Relaxed structures from a DFT study of hexafluoroacetylacetone (enol) adsorbed on hydroxylated bixbyite Y2O3(111), with 3.1 bridging OH per nm²

They can include metastable forms and reference structures, such as a clean host or a free molecule. Learned potentials proposed many of the starting structures, and made any amorphous part.

A slab (C5F6H14O80Y48), relaxed in r2SCAN+rVV10 with the first 49 atoms held:
153
Lattice="14.9658 0 0 -7.4829 12.9608 0 0 0 32" pbc="T T F"
H -1.825 3.313 5.002
H 5.525 9.718 5.001
H -3.696 12.884 5
H 0.259 6.599 5.153
H -1.896 9.438 5.152
H 1.629 9.884 5.155
O -1.912 3.443 5.949
O 5.454 9.578 5.948
O -3.539 12.895 5.947
O 0.044 6.606 6.089
O -1.782 9.615 6.089
O 1.737 9.692 6.09
O 3.625 6.319 6.573
O -3.821 6.657 6.573
O 0.195 12.936 6.573
O 10.947 0.073 6.771
O 9.253 3.142 6.771
O 2.075 3.438 6.77
O 5.58 3.372 6.772
O 7.615 6.438 6.772
O 9.425 9.44 6.77
Y -1.958 5.545 7.085
Y 3.656 8.487 7.086
Y -1.699 11.879 7.085
Y 3.739 2.058 7.239
Y 7.326 2.067 7.162
Y 11.31 2.204 7.24
Y 9.509 5.306 7.162
Y 5.612 5.577 7.162
Y 7.397 8.688 7.24
Y 1.765 5.472 7.426
Y -0.001 8.637 7.362
Y -3.624 8.691 7.426
Y 1.857 11.748 7.427
Y 0.221 2.395 7.503
Y -5.519 11.567 7.505
Y 5.295 11.95 7.504
O 1.839 0.818 7.775
O 13.335 1.179 7.775
O 7.274 10.954 7.776
O 5.481 0.798 8.087
O 11.531 4.343 8.086
O -0.264 4.528 8.118
O 5.435 7.81 8.087
O 3.69 10.464 8.118
O -3.429 10.92 8.118
O -1.657 7.545 8.301
O 1.773 7.75 8.301
O -0.12 10.617 8.302
O 7.562 2.321 9.298
O 5.705 5.245 9.303
O 9.173 5.399 9.304
O 11.032 1.93 9.469
O 3.638 2.438 9.472
O 7.772 8.587 9.484
O 2.056 5.162 9.643
O -4.032 8.606 9.645
O 1.995 12.148 9.637
O 0.234 2.162 9.735
O -5.747 11.671 9.739
O 5.494 12.073 9.74
Y 2.095 0.938 10.1
Y 13.099 1.353 10.112
Y 7.247 10.663 10.103
Y 5.613 1.332 10.186
Y 10.995 4.197 10.187
Y 5.844 7.413 10.193
Y -0.002 4.355 10.345
Y -3.741 10.775 10.329
Y 3.714 10.808 10.328
Y 7.486 4.314 10.355
Y 9.131 1.225 10.458
Y 3.983 4.428 10.461
Y 1.893 7.279 10.543
Y 9.355 7.294 10.483
Y 0.206 10.954 10.518
Y -2.079 7.679 10.563
O 1.941 9.52 10.887
O -1.746 9.914 10.923
O 4.016 0.007 10.996
O 12.933 3.478 10.999
O -0.19 6.519 10.963
O 5.466 9.452 11.043
O 7.188 0.069 11.166
O 11.322 6.194 11.187
O 3.981 6.685 11.225
O 5.782 3.222 11.38
O 9.273 3.397 11.377
O 7.392 6.323 11.382
O 13.181 0.861 12.336
O 1.623 1.059 12.325
O 7.558 10.969 12.368
O 9.55 0.836 12.528
O 0.269 4.134 12.53
O -4.06 10.629 12.545
O 3.425 4.239 12.558
O 9.458 7.829 12.578
O 3.727 11.068 12.586
O 1.772 7.448 12.842
O -1.842 7.819 12.871
O 0.213 10.676 12.867
Y 2.079 9.653 13.11
Y -1.749 3.185 13.204
Y 5.684 9.934 13.197
Y -1.961 10.023 13.173
Y -3.881 12.876 13.203
Y 14.947 0.004 13.299
Y -0.174 6.291 13.303
Y 3.629 6.226 13.434
Y -3.735 6.58 13.438
Y 0.086 12.955 13.425
Y 1.92 3.011 13.53
Y 9.366 3.058 13.53
Y 5.456 3.281 13.532
Y 7.643 6.55 13.528
Y 11.297 0.18 13.575
Y 9.175 9.693 13.592
O -1.946 12.173 13.826
O 7.353 2.208 13.898
O -2.055 5.21 13.871
O 9.39 5.256 13.904
O 5.704 5.46 13.884
O 7.22 8.655 14.039
O 3.805 1.937 14.06
O 11.362 2.335 14.064
O 3.968 8.7 14.314
O -0.056 2.014 14.549
O 5.738 11.925 14.542
O -5.715 11.963 14.555
O 1.812 4.995 14.664
O -4.06 8.618 14.738
O 1.963 12.382 14.784
H -0.266 2.061 15.486
O 0.537 7.499 15.461
H 5.779 11.679 15.47
H -5.595 12.146 15.491
H 1.742 5.08 15.618
H 2.134 6.955 15.599
C 3.4 8.437 15.559
H -3.763 8.681 15.649
F -1.352 9.463 15.579
O 3.124 7.049 15.667
H 1.838 12.195 15.716
C 0.89 8.676 15.838
C 2.144 9.226 15.856
H 2.278 10.221 16.251
C -0.253 9.513 16.409
F 5.522 7.928 16.517
F 4.88 10.002 16.586
F 0.025 10.808 16.587
C 4.455 8.709 16.656
F -0.669 9.017 17.577
F 3.961 8.529 17.886

A slab (C5F6H14O80Y48), relaxed in r2SCAN+rVV10 with the first 49 atoms held:
153
Lattice="14.9658 0 0 -7.4829 12.9608 0 0 0 32" pbc="T T F"
H -1.825 3.313 5.002
H 5.525 9.718 5.001
H -3.696 12.884 5
H 0.259 6.599 5.153
H -1.896 9.438 5.152
H 1.629 9.884 5.155
O -1.912 3.443 5.949
O 5.454 9.578 5.948
O -3.539 12.895 5.947
O 0.044 6.606 6.089
O -1.782 9.615 6.089
O 1.737 9.692 6.09
O 3.625 6.319 6.573
O -3.821 6.657 6.573
O 0.195 12.936 6.573
O 10.947 0.073 6.771
O 9.253 3.142 6.771
O 2.075 3.438 6.77
O 5.58 3.372 6.772
O 7.615 6.438 6.772
O 9.425 9.44 6.77
Y -1.958 5.545 7.085
Y 3.656 8.487 7.086
Y -1.699 11.879 7.085
Y 3.739 2.058 7.239
Y 7.326 2.067 7.162
Y 11.31 2.204 7.24
Y 9.509 5.306 7.162
Y 5.612 5.577 7.162
Y 7.397 8.688 7.24
Y 1.765 5.472 7.426
Y -0.001 8.637 7.362
Y -3.624 8.691 7.426
Y 1.857 11.748 7.427
Y 0.221 2.395 7.503
Y -5.519 11.567 7.505
Y 5.295 11.95 7.504
O 1.839 0.818 7.775
O 13.335 1.179 7.775
O 7.274 10.954 7.776
O 5.481 0.798 8.087
O 11.531 4.343 8.086
O -0.264 4.528 8.118
O 5.435 7.81 8.087
O 3.69 10.464 8.118
O -3.429 10.92 8.118
O -1.657 7.545 8.301
O 1.773 7.75 8.301
O -0.12 10.617 8.302
O 7.563 2.318 9.314
O 5.68 5.225 9.315
O 9.165 5.381 9.302
O 11.024 1.931 9.476
O 3.638 2.451 9.49
O 7.785 8.589 9.453
O -4.032 8.606 9.633
O 1.99 12.144 9.646
O 0.229 2.154 9.736
O 2.042 5.147 9.658
O -5.726 11.68 9.727
O 5.5 12.085 9.728
Y 2.105 0.943 10.103
Y 13.092 1.338 10.09
Y 7.256 10.669 10.09
Y 5.613 1.343 10.191
Y 10.986 4.188 10.189
Y 5.835 7.426 10.175
Y 0.014 4.335 10.338
Y -3.735 10.785 10.323
Y 3.729 10.79 10.328
Y 7.465 4.319 10.37
Y 9.33 7.3 10.437
Y 9.125 1.213 10.489
Y 3.957 4.448 10.548
Y -2.102 7.681 10.526
Y 0.238 10.927 10.546
Y 1.884 7.284 10.555
O -0.225 6.505 10.907
O 1.977 9.496 10.943
O -1.74 9.891 10.917
O 4.029 0.009 10.996
O 12.936 3.47 11.014
O 5.506 9.478 10.975
O 3.958 6.704 11.141
O 7.189 0.057 11.189
O 11.302 6.199 11.182
O 5.755 3.229 11.415
O 9.268 3.397 11.392
O 7.397 6.349 11.361
O 13.194 0.869 12.332
O 1.648 1.097 12.334
O 7.646 10.991 12.318
O 9.447 7.893 12.523
O -4.024 10.642 12.535
O 3.763 11.162 12.521
O 9.535 0.847 12.584
O 0.268 4.152 12.573
O 3.378 4.351 12.714
O 1.664 7.376 12.943
O -1.876 7.783 12.888
O 0.208 10.639 12.857
Y -1.942 10.019 13.149
Y -1.72 3.031 13.167
Y -0.217 6.294 13.188
Y 2.197 9.649 13.203
Y 5.661 9.915 13.174
Y -3.848 12.88 13.204
Y -7.473 12.942 13.283
Y 3.835 6.505 13.426
Y 11.092 6.687 13.377
Y 0.1 12.911 13.434
Y 9.366 3.068 13.541
Y 7.644 6.605 13.519
Y 11.298 0.14 13.592
Y 1.931 2.989 13.596
Y 5.465 3.314 13.571
Y 9.166 9.759 13.572
O 4.086 8.623 13.717
O 5.806 5.472 13.838
O 7.364 2.196 13.921
O -2.321 5.117 13.869
O 9.381 5.302 13.895
O -1.933 12.139 13.866
O 3.825 1.935 14.053
O 11.374 2.319 14.066
O 7.285 8.704 14.072
O -0.057 1.945 14.497
O 5.75 11.91 14.544
O -5.689 11.987 14.548
O -4.019 8.682 14.719
O 2.014 12.045 14.695
H -1.965 5.085 14.777
O -0.241 5.294 15.282
H -0.19 2.154 15.427
H 5.851 11.716 15.48
H -5.584 12.194 15.481
O 3.293 6.306 15.629
H 1.945 11.781 15.616
O 1.784 4.252 15.71
H 2.577 4.866 15.719
H -3.863 8.668 15.667
F 2.088 9.231 15.769
C 0.689 5.095 16.221
C 2.391 6.919 16.355
C 2.68 8.364 16.712
F 3.967 8.669 16.729
C 1.218 6.402 16.754
F -0.448 3.106 17.012
C 0.095 4.294 17.406
H 0.536 6.977 17.363
F 2.14 8.748 17.875
F -0.901 4.98 17.988
F 0.999 4.006 18.346

A slab (C5F6H14O80Y48), relaxed in r2SCAN+rVV10 with the first 49 atoms held:
153
Lattice="14.9658 0 0 -7.4829 12.9608 0 0 0 32" pbc="T T F"
H -1.825 3.313 5.002
H 5.525 9.718 5.001
H -3.696 12.884 5
H 0.259 6.599 5.153
H -1.896 9.438 5.152
H 1.629 9.884 5.155
O -1.912 3.443 5.949
O 5.454 9.578 5.948
O -3.539 12.895 5.947
O 0.044 6.606 6.089
O -1.782 9.615 6.089
O 1.737 9.692 6.09
O 3.625 6.319 6.573
O -3.821 6.657 6.573
O 0.195 12.936 6.573
O 10.947 0.073 6.771
O 9.253 3.142 6.771
O 2.075 3.438 6.77
O 5.58 3.372 6.772
O 7.615 6.438 6.772
O 9.425 9.44 6.77
Y -1.958 5.545 7.085
Y 3.656 8.487 7.086
Y -1.699 11.879 7.085
Y 3.739 2.058 7.239
Y 7.326 2.067 7.162
Y 11.31 2.204 7.24
Y 9.509 5.306 7.162
Y 5.612 5.577 7.162
Y 7.397 8.688 7.24
Y 1.765 5.472 7.426
Y -0.001 8.637 7.362
Y -3.624 8.691 7.426
Y 1.857 11.748 7.427
Y 0.221 2.395 7.503
Y -5.519 11.567 7.505
Y 5.295 11.95 7.504
O 1.839 0.818 7.775
O 13.335 1.179 7.775
O 7.274 10.954 7.776
O 5.481 0.798 8.087
O 11.531 4.343 8.086
O -0.264 4.528 8.118
O 5.435 7.81 8.087
O 3.69 10.464 8.118
O -3.429 10.92 8.118
O -1.657 7.545 8.301
O 1.773 7.75 8.301
O -0.12 10.617 8.302
O 7.566 2.316 9.304
O 5.695 5.241 9.307
O 9.166 5.386 9.3
O 11.032 1.926 9.47
O 3.638 2.438 9.479
O 7.772 8.584 9.473
O 2.039 5.157 9.645
O -4.042 8.614 9.642
O 1.99 12.154 9.64
O 0.234 2.146 9.737
O -5.724 11.678 9.741
O 5.502 12.079 9.736
Y 2.095 0.943 10.098
Y 13.098 1.34 10.112
Y 7.252 10.663 10.119
Y 5.615 1.35 10.187
Y 10.996 4.193 10.186
Y 5.828 7.422 10.189
Y 0.004 4.327 10.333
Y -3.728 10.77 10.341
Y 3.73 10.797 10.331
Y 7.48 4.322 10.358
Y 9.14 1.23 10.459
Y 3.966 4.446 10.488
Y 1.864 7.295 10.546
Y 9.336 7.294 10.467
Y -2.11 7.673 10.53
Y 0.226 10.944 10.527
O -0.232 6.485 10.924
O 1.964 9.52 10.921
O -1.733 9.889 10.903
O 4.027 0.017 11.026
O 12.935 3.464 11.006
O 5.486 9.462 11.009
O 7.188 0.087 11.198
O 11.302 6.187 11.162
O 3.933 6.701 11.19
O 5.784 3.23 11.39
O 9.276 3.39 11.382
O 7.378 6.33 11.382
O 13.191 0.858 12.352
O 1.648 1.081 12.357
O 7.627 10.983 12.351
O 0.279 4.131 12.547
O 9.457 7.849 12.544
O 3.759 11.132 12.539
O 9.574 0.837 12.556
O 3.438 4.276 12.584
O -3.97 10.662 12.596
O -1.876 7.797 12.835
O 0.199 10.727 12.81
O 1.623 7.465 12.864
Y -1.753 3.155 13.216
Y -0.232 6.255 13.182
Y 2.154 9.654 13.17
Y -1.897 9.946 13.178
Y 5.617 9.851 13.216
Y -3.98 12.924 13.176
Y 7.472 12.942 13.316
Y 3.645 6.429 13.434
Y -3.777 6.562 13.416
Y 0.218 12.956 13.383
Y 9.376 3.072 13.536
Y 5.454 3.327 13.536
Y 7.629 6.578 13.535
Y 11.349 0.146 13.577
Y 1.954 3.101 13.593
Y 9.186 9.7 13.598
O -2.096 5.185 13.838
O 7.373 2.191 13.908
O 9.367 5.258 13.898
O 5.705 5.493 13.91
O 4 8.572 13.862
O -1.917 12.252 14.008
O 3.819 1.942 14.068
O 11.36 2.311 14.092
O 7.271 8.672 14.081
O -5.72 11.982 14.549
O -0.047 2.037 14.561
O 5.737 11.893 14.57
O 1.963 5.181 14.718
O -4.104 8.505 14.74
O 2.034 12.028 14.694
H -2.092 12.101 14.951
O -0.949 9.599 15.305
H -0.252 2.037 15.5
H 5.857 11.684 15.5
H -5.428 12.035 15.466
H 1.806 5.368 15.646
H -3.803 8.563 15.649
H 1.927 11.862 15.634
F -0.412 6.911 15.848
O -3.184 11.241 16.233
C -1.171 9.083 16.424
F 1.072 8.319 16.57
C -0.201 7.931 16.738
C -3.104 10.426 17.158
C -2.16 9.389 17.353
F -5.418 10.625 17.62
F -0.317 7.406 17.956
C -4.213 10.577 18.227
H -2.218 8.802 18.257
F -4.059 11.728 18.899
F -4.255 9.582 19.123

A slab (C5F6H14O80Y48), relaxed in r2SCAN+rVV10 with the first 49 atoms held:
153
Lattice="14.9658 0 0 -7.4829 12.9608 0 0 0 32" pbc="T T F"
H -1.825 3.313 5.002
H 5.525 9.718 5.001
H -3.696 12.884 5
H 0.259 6.599 5.153
H -1.896 9.438 5.152
H 1.629 9.884 5.155
O -1.912 3.443 5.949
O 5.454 9.578 5.948
O -3.539 12.895 5.947
O 0.044 6.606 6.089
O -1.782 9.615 6.089
O 1.737 9.692 6.09
O 3.625 6.319 6.573
O -3.821 6.657 6.573
O 0.195 12.936 6.573
O 10.947 0.073 6.771
O 9.253 3.142 6.771
O 2.075 3.438 6.77
O 5.58 3.372 6.772
O 7.615 6.438 6.772
O 9.425 9.44 6.77
Y -1.958 5.545 7.085
Y 3.656 8.487 7.086
Y -1.699 11.879 7.085
Y 3.739 2.058 7.239
Y 7.326 2.067 7.162
Y 11.31 2.204 7.24
Y 9.509 5.306 7.162
Y 5.612 5.577 7.162
Y 7.397 8.688 7.24
Y 1.765 5.472 7.426
Y -0.001 8.637 7.362
Y -3.624 8.691 7.426
Y 1.857 11.748 7.427
Y 0.221 2.395 7.503
Y -5.519 11.567 7.505
Y 5.295 11.95 7.504
O 1.839 0.818 7.775
O 13.335 1.179 7.775
O 7.274 10.954 7.776
O 5.481 0.798 8.087
O 11.531 4.343 8.086
O -0.264 4.528 8.118
O 5.435 7.81 8.087
O 3.69 10.464 8.118
O -3.429 10.92 8.118
O -1.657 7.545 8.301
O 1.773 7.75 8.301
O -0.12 10.617 8.302
O 7.571 2.317 9.301
O 5.716 5.243 9.3
O 9.171 5.398 9.304
O 11.034 1.927 9.473
O 3.642 2.434 9.467
O 7.774 8.587 9.476
O 2.052 5.155 9.639
O -4.045 8.615 9.64
O 2 12.139 9.648
O 0.235 2.156 9.738
O -5.741 11.683 9.737
O 5.492 12.07 9.742
Y 2.101 0.946 10.111
Y 13.098 1.345 10.114
Y 7.255 10.67 10.091
Y 5.625 1.329 10.188
Y 10.999 4.193 10.188
Y 5.844 7.412 10.183
Y 0.012 4.339 10.346
Y -3.737 10.79 10.328
Y 3.707 10.792 10.346
Y 7.492 4.312 10.359
Y 3.985 4.421 10.445
Y 9.134 1.217 10.469
Y 1.883 7.285 10.537
Y 9.345 7.296 10.483
Y -2.11 7.689 10.529
Y 0.222 10.935 10.54
O -0.216 6.516 10.911
O 1.953 9.504 10.922
O -1.751 9.921 10.921
O 4.022 0.017 11.005
O 12.945 3.472 11.004
O 5.489 9.458 11.021
O 7.194 0.059 11.176
O 11.296 6.196 11.171
O 3.97 6.683 11.191
O 5.79 3.221 11.378
O 9.28 3.395 11.384
O 7.388 6.33 11.388
O 13.192 0.849 12.344
O 1.642 1.099 12.348
O 7.602 10.984 12.358
O 9.556 0.836 12.542
O 3.435 4.232 12.534
O -4.052 10.647 12.538
O 0.29 4.164 12.572
O 9.45 7.846 12.586
O 3.742 11.034 12.62
O 1.731 7.411 12.848
O -1.898 7.815 12.797
O 0.215 10.647 12.869
Y -1.748 3.168 13.21
Y -0.261 6.315 13.195
Y 2.079 9.601 13.212
Y 5.715 9.944 13.157
Y -1.967 10.007 13.172
Y -3.861 12.89 13.212
Y 0.004 0.023 13.302
Y 3.645 6.257 13.383
Y -3.756 6.582 13.415
Y 0.099 12.931 13.439
Y 9.37 3.054 13.537
Y 5.467 3.293 13.534
Y 7.637 6.571 13.534
Y 11.29 0.156 13.593
Y 1.957 3.06 13.585
Y 9.196 9.719 13.595
O -2.106 5.196 13.806
O 7.357 2.203 13.894
O 9.37 5.267 13.911
O 5.709 5.473 13.908
O -1.94 12.146 13.857
O 3.827 1.946 14.078
O 11.367 2.321 14.073
O 4.131 8.482 14.075
O 7.252 8.686 14.099
O -0.04 2.031 14.57
O 5.756 11.905 14.562
O -5.697 11.979 14.564
O -3.919 8.716 14.702
O 2.169 5.066 14.786
O 1.96 12.352 14.769
H 4.354 8.473 15.013
O -0.204 7.507 15.263
H -0.268 2.074 15.502
H 5.849 11.705 15.497
H -5.568 12.171 15.497
H -3.722 8.685 15.642
O 1.797 9.498 15.566
H 1.92 11.835 15.577
H 1.97 5.25 15.706
C 0.031 7.353 16.476
F -0.474 5.047 16.644
C 1.793 9.029 16.719
F -2.113 6.446 16.925
F 4.097 9.361 17.141
C -0.809 6.25 17.156
C 0.972 8.035 17.258
C 2.867 9.651 17.633
F 2.758 10.99 17.645
H 1.073 7.781 18.3
F -0.635 6.18 18.484
F 2.834 9.226 18.898

A slab (C5F6H14O80Y48), relaxed in r2SCAN+rVV10 with the first 49 atoms held:
153
Lattice="14.9658 0 0 -7.4829 12.9608 0 0 0 32" pbc="T T F"
H -1.825 3.313 5.002
H 5.525 9.718 5.001
H -3.696 12.884 5
H 0.259 6.599 5.153
H -1.896 9.438 5.152
H 1.629 9.884 5.155
O -1.912 3.443 5.949
O 5.454 9.578 5.948
O -3.539 12.895 5.947
O 0.044 6.606 6.089
O -1.782 9.615 6.089
O 1.737 9.692 6.09
O 3.625 6.319 6.573
O -3.821 6.657 6.573
O 0.195 12.936 6.573
O 10.947 0.073 6.771
O 9.253 3.142 6.771
O 2.075 3.438 6.77
O 5.58 3.372 6.772
O 7.615 6.438 6.772
O 9.425 9.44 6.77
Y -1.958 5.545 7.085
Y 3.656 8.487 7.086
Y -1.699 11.879 7.085
Y 3.739 2.058 7.239
Y 7.326 2.067 7.162
Y 11.31 2.204 7.24
Y 9.509 5.306 7.162
Y 5.612 5.577 7.162
Y 7.397 8.688 7.24
Y 1.765 5.472 7.426
Y -0.001 8.637 7.362
Y -3.624 8.691 7.426
Y 1.857 11.748 7.427
Y 0.221 2.395 7.503
Y -5.519 11.567 7.505
Y 5.295 11.95 7.504
O 1.839 0.818 7.775
O 13.335 1.179 7.775
O 7.274 10.954 7.776
O 5.481 0.798 8.087
O 11.531 4.343 8.086
O -0.264 4.528 8.118
O 5.435 7.81 8.087
O 3.69 10.464 8.118
O -3.429 10.92 8.118
O -1.657 7.545 8.301
O 1.773 7.75 8.301
O -0.12 10.617 8.302
O 7.573 2.303 9.313
O 5.703 5.237 9.307
O 9.168 5.383 9.305
O 11.022 1.922 9.48
O 3.64 2.441 9.475
O 7.781 8.579 9.472
O 2.042 5.159 9.645
O -4.04 8.607 9.642
O 1.982 12.154 9.648
O 0.23 2.152 9.731
O -5.729 11.681 9.735
O 5.506 12.081 9.73
Y 2.092 0.95 10.082
Y 13.093 1.344 10.104
Y 7.253 10.661 10.109
Y 5.624 1.339 10.195
Y 10.991 4.185 10.188
Y 5.838 7.417 10.187
Y 0.006 4.332 10.33
Y -3.733 10.772 10.329
Y 3.731 10.794 10.318
Y 7.482 4.313 10.364
Y 9.125 1.213 10.501
Y 3.969 4.444 10.486
Y 1.872 7.303 10.547
Y 9.342 7.287 10.477
Y -2.105 7.672 10.53
Y 0.213 10.946 10.553
O -0.223 6.49 10.923
O 1.962 9.533 10.924
O -1.747 9.889 10.912
O 4.015 0.022 11.002
O 12.934 3.471 11.005
O 5.497 9.454 10.998
O 7.181 0.073 11.242
O 11.308 6.182 11.178
O 3.943 6.702 11.186
O 5.78 3.226 11.39
O 9.276 3.381 11.399
O 7.388 6.325 11.388
O 13.19 0.867 12.337
O 1.63 1.101 12.34
O 7.631 10.985 12.344
O 0.276 4.136 12.542
O 3.806 11.138 12.501
O 9.546 0.816 12.611
O 3.436 4.281 12.584
O 9.47 7.842 12.563
O -4.011 10.678 12.564
O -1.858 7.791 12.836
O 1.644 7.471 12.857
O 0.175 10.691 12.862
Y -4.006 12.941 13.139
Y -1.756 3.169 13.213
Y -0.208 6.262 13.18
Y 2.188 9.682 13.17
Y 5.631 9.85 13.203
Y -1.952 9.935 13.188
Y 7.461 12.953 13.288
Y 3.652 6.434 13.425
Y -3.756 6.569 13.427
Y 5.455 3.318 13.54
Y 7.636 6.57 13.541
Y 0.22 12.912 13.498
Y 11.364 0.137 13.562
Y 1.947 3.112 13.588
Y 9.367 3.065 13.554
Y 9.183 9.706 13.58
O 7.364 2.19 13.907
O -2.072 5.198 13.866
O 9.382 5.262 13.915
O 5.711 5.486 13.912
O 4.016 8.576 13.862
O -2.021 12.238 13.956
O 3.8 1.943 14.073
O 11.365 2.309 14.084
O 7.282 8.67 14.084
O -0.049 2.03 14.558
O 2.177 11.827 14.616
O 5.757 11.897 14.56
O -5.718 11.991 14.555
O 1.935 5.195 14.709
O -4.011 8.623 14.693
H -1.868 12.269 14.911
O -1.264 9.837 15.435
H -0.284 2.043 15.49
H 5.839 11.687 15.494
H -5.592 12.201 15.484
H 1.792 5.386 15.639
H -3.626 8.71 15.568
H 2.098 11.746 15.569
F 0.143 7.474 15.707
O -0.265 12.5 16.016
C -0.586 9.601 16.453
C -0.472 8.097 16.764
F -1.68 7.539 16.889
C 0.121 11.886 17.024
C 0.048 10.508 17.301
F 9.591 0.076 17.574
F 0.242 7.797 17.849
C 0.87 12.763 18.054
F 7.729 0.963 18.243
H 0.514 10.138 18.201
F 1.031 12.178 19.25
